Relaxed structures: Li2GaPTe

In Li2GaPTe, every Ga atom was replaced by Al or In. Each began in the structure of Li2GaPTe, and the atoms and the lattice relaxed within its symmetry.

Li2GaPTe (P4/mmm), relaxed in r2SCAN (VASP):
{"group": "P4/mmm", "cell": {"a": 3.594, "c": 7.763}, "sites": [["Ga", "1b", 0, 0, 0.5], ["Li", "2h", 0.5, 0.5, 0.1811], ["P", "1d", 0.5, 0.5, 0.5], ["Te", "1a", 0, 0, 0]]}

Li2AlPTe (P4/mmm), unstable to distortion according to a learned potential, relaxed in r2SCAN (VASP):
{"group": "P4/mmm", "cell": {"a": 3.577, "c": 7.64}, "sites": [["Al", "1b", 0, 0, 0.5], ["Li", "2h", 0.5, 0.5, 0.1778], ["P", "1d", 0.5, 0.5, 0.5], ["Te", "1a", 0, 0, 0]]}

Li2InPTe (P4/mmm), relaxed in r2SCAN (VASP):
{"group": "P4/mmm", "cell": {"a": 3.787, "c": 7.591}, "sites": [["In", "1b", 0, 0, 0.5], ["Li", "2h", 0.5, 0.5, 0.1753], ["P", "1d", 0.5, 0.5, 0.5], ["Te", "1a", 0, 0, 0]]}

Li2AlPTe (P4/mmm), held on the lattice of Li2GaPTe, relaxed in PBEsol (VASP):
{"group": "P4/mmm", "cell": {"a": 3.569, "c": 7.692}, "sites": [["Al", "1b", 0, 0, 0.5], ["Li", "2h", 0.5, 0.5, 0.1812], ["P", "1d", 0.5, 0.5, 0.5], ["Te", "1a", 0, 0, 0]]}

Li2AlPTe (P4/mmm), held on the lattice of Li2GaPTe, relaxed in r2SCAN (VASP):
{"group": "P4/mmm", "cell": {"a": 3.594, "c": 7.766}, "sites": [["Al", "1b", 0, 0, 0.5], ["Li", "2h", 0.5, 0.5, 0.1792], ["P", "1d", 0.5, 0.5, 0.5], ["Te", "1a", 0, 0, 0]]}
